Relaxed structures from a DFT study of Mg on Co's site at the basal ⟨a⟩ edge dislocation in Co (P63/mmc)

They can include metastable forms and reference structures, such as a clean host or a free molecule. Learned potentials proposed many of the starting structures, and made any amorphous part.

The defect in the dipole's cell (Co743Mg, net moment 1232.5 μB), relaxed in RPBE with the first 500 atoms held:
744
Lattice="39.1538 0 0 0.0682 24.4975 2.1788 0 0 8.7151" pbc="T T T"
Co 9.427 5.296 0.511
Co 12.111 5.293 0.528
Co 4.012 5.225 0.642
Co 6.728 5.303 0.561
Co 14.832 5.261 0.603
Co 19.924 0.987 0.742
Co 38.115 0.956 0.746
Co 1.569 1.085 0.725
Co 17.309 1.12 0.718
Co 4.181 1.202 0.7
Co 14.694 1.227 0.691
Co 6.795 1.272 0.68
Co 9.428 1.291 0.673
Co 12.07 1.279 0.676
Co 25.227 4.828 0.71
Co 27.77 4.785 0.712
Co 30.311 4.782 0.713
Co 32.853 4.818 0.712
Co 22.678 4.904 0.705
Co 35.397 4.888 0.71
Co 20.113 5.01 0.694
Co 37.952 4.985 0.704
Co 1.378 5.101 0.686
Co 17.511 5.135 0.667
Co 27.724 0.73 0.791
Co 30.327 0.726 0.792
Co 25.126 0.775 0.777
Co 32.924 0.762 0.779
Co 35.516 0.841 0.763
Co 22.529 0.862 0.76
Co 5.88 9.446 0.857
Co 10.704 9.447 0.927
Co 8.297 9.457 0.914
Co 13.114 9.45 0.887
Co 8.098 3.301 1.234
Co 10.758 3.294 1.22
Co 2.815 3.167 1.345
Co 16.056 3.208 1.316
Co 5.452 3.277 1.287
Co 13.414 3.287 1.257
Co 29.032 2.748 1.447
Co 23.881 2.838 1.432
Co 26.457 2.773 1.443
Co 31.605 2.765 1.446
Co 34.178 2.823 1.438
Co 21.295 2.939 1.408
Co 36.756 2.914 1.421
Co 0.197 3.033 1.391
Co 18.688 3.068 1.37
Co 31.555 6.834 1.409
Co 34.058 6.886 1.416
Co 36.555 6.968 1.428
Co 39.034 7.077 1.449
Co 36.426 11.074 1.426
Co 36.335 15.195 1.408
Co 19.091 7.109 1.463
Co 2.326 7.209 1.496
Co 16.668 7.256 1.538
Co 38.873 11.199 1.466
Co 2.159 11.333 1.507
Co 38.774 15.333 1.453
Co 2.073 15.455 1.482
Co 4.541 15.55 1.504
Co 7.018 15.61 1.521
Co 9.498 15.634 1.53
Co 11.977 15.621 1.527
Co 14.454 15.571 1.511
Co 4.726 7.351 1.606
Co 4.603 11.448 1.552
Co 7.053 11.51 1.598
Co 9.497 11.519 1.625
Co 11.937 11.513 1.614
Co 14.385 11.471 1.573
Co 7.105 7.394 1.748
Co 14.284 7.38 1.679
Co 9.499 7.357 1.81
Co 11.901 7.366 1.789
Co 8.084 5.301 2.708
Co 10.768 5.293 2.689
Co 13.466 5.29 2.739
Co 2.685 5.163 2.847
Co 16.184 5.202 2.819
Co 5.364 5.279 2.782
Co 34.017 8.931 2.846
Co 36.408 13.135 2.837
Co 36.248 17.255 2.838
Co 23.828 0.813 2.948
Co 21.228 0.921 2.93
Co 36.815 0.895 2.934
Co 0.264 1.021 2.915
Co 2.875 1.147 2.892
Co 18.617 1.054 2.909
Co 5.487 1.244 2.867
Co 16.001 1.18 2.883
Co 8.109 1.286 2.854
Co 10.75 1.288 2.852
Co 13.384 1.26 2.861
Co 26.499 4.802 2.89
Co 29.041 4.779 2.891
Co 31.582 4.795 2.891
Co 34.124 4.849 2.89
Co 23.953 4.862 2.887
Co 36.673 4.933 2.886
Co 0.084 5.042 2.875
Co 21.398 4.954 2.88
Co 18.818 5.07 2.862
Co 36.488 9.019 2.867
Co 38.945 9.135 2.894
Co 2.234 9.27 2.934
Co 38.848 13.268 2.879
Co 2.138 13.397 2.919
Co 38.682 17.392 2.898
Co 2 17.507 2.923
Co 4.494 17.596 2.936
Co 14.507 17.618 2.94
Co 6.996 17.656 2.944
Co 9.501 17.681 2.947
Co 12.005 17.668 2.946
Co 1.774 21.559 2.94
Co 17.234 21.588 2.938
Co 4.356 21.657 2.92
Co 6.929 21.723 2.91
Co 12.077 21.736 2.91
Co 14.652 21.68 2.919
Co 9.502 21.751 2.907
Co 26.424 0.747 2.964
Co 29.026 0.724 2.973
Co 31.626 0.739 2.966
Co 34.22 0.796 2.95
Co 16.754 9.315 2.956
Co 4.665 9.403 2.997
Co 14.325 9.43 3.032
Co 4.591 13.5 2.958
Co 14.402 13.522 2.971
Co 7.047 13.562 2.987
Co 9.499 13.581 2.998
Co 11.949 13.57 2.994
Co 35.703 21.3 3.024
Co 38.328 21.434 2.974
Co 9.501 9.449 3.107
Co 7.091 9.462 3.068
Co 11.908 9.45 3.091
Co 6.774 3.299 3.437
Co 9.428 3.297 3.399
Co 12.088 3.293 3.412
Co 1.503 3.099 3.549
Co 17.375 3.14 3.523
Co 4.133 3.23 3.496
Co 14.736 3.26 3.465
Co 25.169 2.801 3.617
Co 27.744 2.755 3.625
Co 30.319 2.752 3.626
Co 32.892 2.789 3.622
Co 22.59 2.884 3.6
Co 35.466 2.864 3.609
Co 19.995 3.001 3.57
Co 38.051 2.971 3.586
Co 32.807 6.855 3.591
Co 35.308 6.923 3.6
Co 37.798 7.02 3.615
Co 1.109 7.141 3.646
Co 35.2 11.022 3.585
Co 37.65 11.134 3.625
Co 37.553 15.265 3.612
Co 0.845 15.397 3.647
Co 3.142 19.59 3.646
Co 15.861 19.616 3.647
Co 5.689 19.667 3.643
Co 8.231 19.712 3.642
Co 10.772 19.718 3.642
Co 13.314 19.685 3.644
Co 36.955 23.383 3.635
Co 0.411 23.512 3.613
Co 18.601 23.545 3.607
Co 3.012 23.633 3.595
Co 5.606 23.722 3.579
Co 13.402 23.739 3.573
Co 15.998 23.662 3.589
Co 8.2 23.768 3.565
Co 10.802 23.773 3.561
Co 17.873 7.18 3.671
Co 3.531 7.281 3.721
Co 0.939 11.266 3.665
Co 3.38 11.396 3.708
Co 15.61 11.429 3.727
Co 3.305 15.506 3.672
Co 5.779 15.585 3.692
Co 8.258 15.627 3.706
Co 10.738 15.632 3.709
Co 13.216 15.601 3.699
Co 37.147 19.369 3.677
Co 0.583 19.487 3.654
Co 31.726 23.219 3.678
Co 34.343 23.275 3.661
Co 15.473 7.331 3.782
Co 5.828 11.487 3.755
Co 8.277 11.519 3.794
Co 10.717 11.517 3.803
Co 13.16 11.499 3.775
Co 5.916 7.396 3.861
Co 13.095 7.382 3.925
Co 8.299 7.373 3.97
Co 10.701 7.354 3.988
Co 6.728 5.302 4.919
Co 9.427 5.296 4.868
Co 12.111 5.294 4.886
Co 14.694 1.227 5.049
Co 6.795 1.272 5.037
Co 9.428 1.291 5.031
Co 12.07 1.279 5.034
Co 1.378 5.101 5.043
Co 17.511 5.135 5.024
Co 4.011 5.226 4.999
Co 14.831 5.261 4.96
Co 35.254 8.971 5.035
Co 37.628 13.2 5.037
Co 27.724 0.73 5.149
Co 25.126 0.775 5.135
Co 32.924 0.762 5.137
Co 35.516 0.841 5.121
Co 22.529 0.862 5.118
Co 19.924 0.987 5.099
Co 38.115 0.956 5.104
Co 1.569 1.085 5.083
Co 17.309 1.12 5.075
Co 4.181 1.202 5.058
Co 25.227 4.828 5.067
Co 27.77 4.785 5.07
Co 30.311 4.782 5.07
Co 32.853 4.818 5.07
Co 22.678 4.904 5.063
Co 35.397 4.888 5.068
Co 20.113 5.01 5.052
Co 37.952 4.985 5.061
Co 37.719 9.074 5.058
Co 1.014 9.201 5.09
Co 3.45 9.34 5.14
Co 0.915 13.334 5.078
Co 3.363 13.453 5.117
Co 37.459 17.326 5.054
Co 0.76 17.452 5.092
Co 3.245 17.555 5.109
Co 5.744 17.63 5.119
Co 13.257 17.647 5.123
Co 8.248 17.673 5.125
Co 10.753 17.679 5.126
Co 0.477 21.499 5.134
Co 3.067 21.612 5.108
Co 15.941 21.639 5.106
Co 5.642 21.695 5.093
Co 8.215 21.742 5.087
Co 10.789 21.749 5.087
Co 13.364 21.713 5.092
Co 30.327 0.726 5.15
Co 5.88 9.446 5.214
Co 15.539 9.382 5.171
Co 13.114 9.45 5.245
Co 5.819 13.536 5.153
Co 8.274 13.576 5.174
Co 10.724 13.579 5.176
Co 13.175 13.552 5.164
Co 34.384 21.243 5.232
Co 37.018 21.367 5.176
Co 10.704 9.447 5.285
Co 8.297 9.457 5.272
Co 5.452 3.278 5.645
Co 8.099 3.301 5.591
Co 10.759 3.294 5.577
Co 13.414 3.287 5.615
Co 0.197 3.033 5.748
Co 18.688 3.068 5.727
Co 2.815 3.167 5.703
Co 16.056 3.208 5.674
Co 6.902 23.75 5.75
Co 9.5 23.775 5.739
Co 12.103 23.761 5.744
Co 29.031 2.748 5.805
Co 23.881 2.838 5.789
Co 26.457 2.773 5.801
Co 31.605 2.765 5.803
Co 34.178 2.823 5.795
Co 21.295 2.939 5.766
Co 36.756 2.914 5.778
Co 31.555 6.834 5.767
Co 34.058 6.886 5.774
Co 36.555 6.968 5.786
Co 19.091 7.109 5.82
Co 39.034 7.077 5.806
Co 36.426 11.074 5.784
Co 38.873 11.199 5.823
Co 36.335 15.195 5.766
Co 38.774 15.333 5.81
Co 2.073 15.455 5.839
Co 38.447 19.429 5.842
Co 1.865 19.542 5.828
Co 4.416 19.633 5.823
Co 6.96 19.694 5.821
Co 9.501 19.72 5.82
Co 12.043 19.706 5.822
Co 14.587 19.655 5.824
Co 33.036 23.24 5.85
Co 35.649 23.324 5.827
Co 38.261 23.447 5.803
Co 19.906 23.478 5.797
Co 1.712 23.575 5.783
Co 17.298 23.608 5.777
Co 4.309 23.683 5.766
Co 14.7 23.706 5.76
Co 2.326 7.209 5.854
Co 16.668 7.256 5.895
Co 2.159 11.333 5.865
Co 4.603 11.448 5.91
Co 14.385 11.471 5.93
Co 4.541 15.55 5.861
Co 7.018 15.61 5.879
Co 9.498 15.634 5.888
Co 11.977 15.621 5.884
Co 14.454 15.571 5.869
Co 35.831 19.305 5.878
Co 4.726 7.352 5.964
Co 14.284 7.38 6.036
Co 7.053 11.51 5.956
Co 9.497 11.519 5.982
Co 11.937 11.513 5.972
Co 7.105 7.393 6.106
Co 11.901 7.366 6.147
Co 9.498 7.357 6.167
Co 10.768 5.293 7.047
Co 5.364 5.28 7.14
Co 8.084 5.301 7.065
Co 13.467 5.29 7.097
Co 2.875 1.147 7.249
Co 5.487 1.244 7.225
Co 16.001 1.18 7.24
Co 8.109 1.286 7.211
Co 10.75 1.288 7.21
Co 13.385 1.26 7.218
Co 26.499 4.802 7.247
Co 29.041 4.779 7.249
Co 31.582 4.795 7.249
Co 34.124 4.849 7.248
Co 23.953 4.862 7.244
Co 36.673 4.933 7.244
Co 0.084 5.042 7.233
Co 21.398 4.954 7.237
Co 18.818 5.07 7.22
Co 2.685 5.163 7.205
Co 16.184 5.202 7.176
Co 34.017 8.931 7.204
Co 36.488 9.019 7.225
Co 36.408 13.135 7.194
Co 38.848 13.268 7.237
Co 36.248 17.255 7.195
Co 26.424 0.747 7.322
Co 29.026 0.724 7.33
Co 31.626 0.739 7.323
Co 23.828 0.813 7.305
Co 34.22 0.796 7.308
Co 21.228 0.921 7.288
Co 36.815 0.895 7.292
Co 0.264 1.021 7.273
Co 18.617 1.054 7.266
Co 38.945 9.135 7.252
Co 2.234 9.27 7.291
Co 16.754 9.314 7.314
Co 2.138 13.397 7.276
Co 4.591 13.5 7.315
Co 14.402 13.522 7.328
Co 7.047 13.562 7.345
Co 38.682 17.392 7.256
Co 2 17.507 7.28
Co 4.494 17.596 7.293
Co 14.507 17.618 7.297
Co 6.996 17.656 7.302
Co 9.501 17.681 7.305
Co 12.005 17.668 7.304
Co 38.328 21.434 7.332
Co 1.774 21.558 7.298
Co 17.234 21.588 7.296
Co 4.356 21.658 7.278
Co 6.929 21.723 7.268
Co 12.077 21.736 7.267
Co 14.652 21.68 7.276
Co 9.502 21.751 7.265
Co 4.665 9.403 7.354
Co 14.325 9.43 7.389
Co 7.091 9.461 7.426
Co 11.908 9.45 7.449
Co 9.499 13.581 7.356
Co 11.949 13.57 7.351
Co 35.703 21.3 7.382
Co 9.501 9.449 7.464
Co 6.773 3.299 7.794
Co 9.428 3.296 7.756
Co 12.088 3.293 7.769
Co 14.736 3.26 7.823
Co 19.995 3.001 7.927
Co 38.051 2.971 7.944
Co 1.503 3.099 7.906
Co 17.375 3.14 7.881
Co 4.133 3.23 7.853
Co 32.807 6.855 7.948
Co 35.2 11.022 7.943
Co 5.605 23.722 7.937
Co 13.402 23.739 7.93
Co 15.998 23.662 7.947
Co 8.2 23.768 7.922
Co 10.802 23.773 7.919
Co 25.169 2.801 7.975
Co 27.744 2.755 7.982
Co 30.319 2.752 7.983
Co 32.892 2.789 7.979
Co 22.59 2.884 7.958
Co 35.466 2.864 7.967
Co 35.308 6.923 7.958
Co 37.798 7.02 7.973
Co 1.109 7.141 8.003
Co 17.873 7.18 8.028
Co 37.65 11.134 7.982
Co 0.939 11.266 8.022
Co 37.553 15.265 7.969
Co 0.845 15.397 8.005
Co 3.305 15.506 8.03
Co 5.779 15.585 8.049
Co 37.147 19.368 8.035
Co 0.583 19.487 8.012
Co 3.142 19.59 8.003
Co 15.861 19.616 8.005
Co 5.689 19.667 8
Co 8.231 19.712 7.999
Co 10.772 19.718 8
Co 13.314 19.685 8.001
Co 31.726 23.219 8.035
Co 34.343 23.275 8.018
Co 36.955 23.383 7.993
Co 0.411 23.512 7.971
Co 18.601 23.545 7.965
Co 3.012 23.633 7.953
Co 3.531 7.281 8.078
Co 15.473 7.33 8.139
Co 3.38 11.396 8.066
Co 15.61 11.429 8.085
Co 5.828 11.487 8.112
Co 13.16 11.5 8.132
Co 8.258 15.627 8.063
Co 10.738 15.632 8.067
Co 13.216 15.601 8.056
Co 5.916 7.397 8.218
Co 8.276 11.519 8.152
Co 10.717 11.517 8.16
Co 8.298 7.372 8.327
Co 10.701 7.354 8.346
Co 13.095 7.382 8.282
Co 35.254 8.971 9.392
Co 37.719 9.074 9.416
Co 1.014 9.201 9.448
Co 37.628 13.2 9.395
Co 0.915 13.334 9.435
Co 37.459 17.326 9.411
Co 0.76 17.452 9.449
Co 5.642 21.695 9.45
Co 8.215 21.742 9.444
Co 10.789 21.749 9.444
Co 13.364 21.713 9.449
Co 3.45 9.34 9.498
Co 15.539 9.382 9.529
Co 3.363 13.453 9.475
Co 5.819 13.536 9.511
Co 8.274 13.576 9.531
Co 10.724 13.579 9.534
Co 13.175 13.551 9.521
Co 3.245 17.555 9.466
Co 5.744 17.63 9.477
Co 13.257 17.647 9.48
Co 8.248 17.673 9.482
Co 10.753 17.679 9.484
Co 37.018 21.367 9.533
Co 0.477 21.499 9.492
Co 3.066 21.612 9.465
Co 15.941 21.639 9.463
Co 34.384 21.243 9.589
Co 1.712 23.575 10.14
Co 17.298 23.608 10.134
Co 4.309 23.683 10.124
Co 6.902 23.75 10.108
Co 14.7 23.706 10.117
Co 9.5 23.776 10.097
Co 12.103 23.761 10.102
Co 35.831 19.305 10.236
Co 38.447 19.429 10.2
Co 1.865 19.542 10.185
Co 4.416 19.632 10.18
Co 6.96 19.694 10.178
Co 9.501 19.72 10.178
Co 12.043 19.706 10.179
Co 14.587 19.655 10.181
Co 33.036 23.24 10.207
Co 35.649 23.324 10.184
Co 38.261 23.447 10.16
Co 19.906 23.478 10.154
Co 26.547 6.837 1.409
Co 29.051 6.816 1.407
Co 24.045 6.895 1.417
Co 21.555 6.987 1.432
Co 26.617 10.927 1.363
Co 29.068 10.911 1.357
Co 31.518 10.927 1.362
Co 24.161 10.987 1.391
Co 33.973 10.979 1.388
Co 21.71 11.091 1.436
Co 21.798 15.217 1.41
Co 19.268 11.23 1.478
Co 16.83 11.37 1.524
Co 19.368 15.362 1.458
Co 16.918 15.484 1.488
Co 29.082 17.146 2.533
Co 31.481 17.117 2.576
Co 26.693 17.213 2.551
Co 26.644 12.923 2.741
Co 29.081 12.972 2.728
Co 31.518 12.979 2.745
Co 33.859 17.121 2.708
Co 24.277 17.235 2.694
Co 24.102 8.935 2.849
Co 26.583 8.877 2.832
Co 29.061 8.861 2.824
Co 31.54 8.878 2.83
Co 24.164 12.981 2.79
Co 33.966 13.028 2.789
Co 21.729 13.153 2.843
Co 21.892 17.277 2.839
Co 21.636 9.036 2.872
Co 19.187 9.166 2.905
Co 19.293 13.297 2.887
Co 16.852 13.428 2.93
Co 19.464 17.421 2.9
Co 16.996 17.535 2.926
Co 22.458 21.329 3.027
Co 19.834 21.464 2.974
Co 25.099 21.238 3.086
Co 27.764 21.219 3.129
Co 30.414 21.198 3.127
Co 33.064 21.207 3.081
Co 27.942 15.047 3.413
Co 30.299 15.044 3.426
Co 27.846 10.916 3.542
Co 30.294 10.916 3.536
Co 32.704 15.042 3.478
Mg 25.47 15.078 3.501
Co 27.799 6.822 3.587
Co 30.304 6.82 3.587
Co 22.797 6.937 3.603
Co 25.295 6.862 3.592
Co 20.318 7.044 3.623
Co 25.388 10.932 3.562
Co 32.746 10.947 3.552
Co 22.93 11.031 3.597
Co 20.486 11.159 3.635
Co 22.972 15.149 3.557
Co 35.123 15.126 3.554
Co 20.582 15.29 3.617
Co 21.211 23.412 3.631
Co 18.049 11.302 3.68
Co 18.141 15.427 3.654
Co 15.687 15.532 3.68
Co 34.492 19.245 3.73
Co 21.009 19.398 3.681
Co 18.42 19.518 3.657
Co 26.451 23.233 3.674
Co 29.093 23.212 3.683
Co 23.828 23.3 3.657
Co 29.072 19.198 3.848
Co 31.767 19.195 3.809
Co 23.664 19.286 3.759
Co 26.394 19.25 3.805
Co 27.839 17.1 4.715
Co 30.265 17.136 4.724
Co 32.661 17.099 4.811
Co 27.834 13.003 4.908
Co 30.287 12.975 4.911
Co 32.737 12.998 4.944
Co 25.463 17.241 4.85
Co 25.342 8.903 5.023
Co 27.82 8.862 5.006
Co 30.298 8.868 5.005
Co 32.778 8.9 5.016
Co 22.869 8.978 5.04
Co 25.399 12.94 4.987
Co 22.967 13.109 4.995
Co 35.187 13.075 4.992
Co 20.517 13.222 5.043
Co 23.101 17.165 4.955
Co 35.046 17.183 4.959
Co 20.412 9.1 5.066
Co 17.969 9.239 5.106
Co 18.075 13.366 5.087
Co 15.628 13.48 5.131
Co 20.689 17.354 5.052
Co 18.236 17.481 5.094
Co 15.753 17.58 5.113
Co 18.532 21.529 5.133
Co 23.778 21.279 5.24
Co 21.145 21.392 5.178
Co 26.433 21.224 5.296
Co 29.085 21.201 5.312
Co 31.743 21.197 5.286
Co 29.084 15.049 5.6
Co 31.487 15.037 5.625
Co 26.619 10.93 5.731
Co 29.064 10.92 5.712
Co 31.517 10.928 5.72
Co 33.972 10.98 5.745
Co 26.678 15.043 5.699
Co 33.907 15.072 5.693
Co 26.547 6.838 5.768
Co 29.051 6.816 5.765
Co 24.045 6.896 5.776
Co 21.554 6.986 5.79
Co 24.156 10.985 5.76
Co 21.711 11.099 5.791
Co 19.268 11.231 5.836
Co 24.222 15.092 5.763
Co 21.794 15.213 5.773
Co 19.367 15.362 5.815
Co 16.918 15.484 5.847
Co 19.711 19.458 5.846
Co 17.138 19.57 5.83
Co 25.138 23.259 5.847
Co 22.518 23.353 5.823
Co 16.83 11.37 5.882
Co 33.132 19.203 5.948
Co 22.329 19.32 5.88
Co 27.773 23.219 5.858
Co 30.411 23.209 5.859
Co 27.738 19.195 6.009
Co 30.421 19.2 6.009
Co 25.026 19.272 5.975
Co 29.072 17.146 6.887
Co 31.474 17.116 6.932
Co 26.668 17.124 6.955
Co 26.629 12.985 7.126
Co 29.069 12.977 7.083
Co 31.514 12.982 7.102
Co 33.964 13.029 7.146
Co 33.856 17.121 7.064
Co 24.29 17.166 7.079
Co 24.105 8.94 7.211
Co 26.58 8.883 7.194
Co 29.059 8.864 7.181
Co 31.539 8.879 7.187
Co 21.638 9.039 7.229
Co 24.178 13.039 7.17
Co 21.736 13.154 7.198
Co 19.296 13.298 7.244
Co 21.898 17.277 7.188
Co 19.188 9.167 7.262
Co 16.853 13.428 7.288
Co 19.467 17.42 7.257
Co 16.997 17.534 7.283
Co 19.835 21.463 7.332
Co 33.065 21.208 7.438
Co 22.458 21.325 7.382
Co 25.106 21.241 7.458
Co 27.756 21.203 7.484
Co 30.419 21.201 7.481
Co 30.283 15.045 7.783
Co 32.695 15.042 7.834
Co 27.88 15.05 7.797
Co 27.799 6.822 7.944
Co 30.303 6.82 7.944
Co 25.295 6.862 7.948
Co 27.844 10.919 7.898
Co 30.291 10.918 7.893
Co 32.744 10.949 7.909
Co 25.388 10.958 7.921
Co 23.022 15.15 7.917
Co 25.454 15.056 7.856
Co 35.121 15.127 7.911
Co 22.797 6.938 7.96
Co 20.318 7.045 7.98
Co 22.932 11.036 7.953
Co 20.488 11.161 7.992
Co 18.05 11.303 8.037
Co 20.59 15.29 7.975
Co 18.146 15.427 8.011
Co 15.688 15.532 8.037
Co 21.014 19.394 8.04
Co 18.421 19.517 8.015
Co 26.456 23.234 8.031
Co 29.091 23.209 8.038
Co 23.826 23.298 8.014
Co 21.212 23.41 7.989
Co 34.491 19.244 8.088
Co 23.664 19.281 8.1
Co 26.397 19.207 8.177
Co 29.085 19.207 8.195
Co 31.771 19.195 8.165
Co 30.285 17.137 9.079
Co 27.884 17.155 9.079
Co 25.485 17.104 9.185
Co 32.671 17.1 9.168
Co 25.406 13.022 9.327
Co 27.858 12.979 9.274
Co 30.295 12.975 9.267
Co 32.74 12.998 9.301
Co 35.188 13.075 9.349
Co 23.093 17.205 9.311
Co 35.049 17.182 9.317
Co 25.341 8.899 9.379
Co 27.822 8.865 9.363
Co 30.3 8.866 9.361
Co 32.779 8.9 9.373
Co 22.867 8.982 9.397
Co 20.41 9.099 9.423
Co 22.951 13.094 9.357
Co 20.513 13.224 9.401
Co 18.074 13.366 9.445
Co 20.687 17.353 9.411
Co 17.969 9.239 9.463
Co 15.627 13.48 9.488
Co 18.235 17.481 9.452
Co 15.753 17.58 9.47
Co 21.145 21.392 9.535
Co 18.531 21.529 9.491
Co 26.433 21.224 9.647
Co 31.744 21.198 9.643
Co 23.776 21.275 9.596
Co 29.095 21.213 9.665
Co 26.705 15.064 9.949
Co 31.494 15.037 9.982
Co 24.216 15.1 10.021
Co 29.099 15.053 9.953
Co 33.91 15.072 10.051
Co 22.335 19.33 10.248
Co 19.712 19.459 10.202
Co 17.138 19.57 10.187
Co 27.773 23.22 10.216
Co 30.413 23.211 10.218
Co 25.139 23.26 10.202
Co 22.519 23.351 10.181
Co 33.13 19.204 10.308
Co 25.043 19.253 10.293
Co 27.753 19.229 10.363
Co 30.424 19.202 10.369
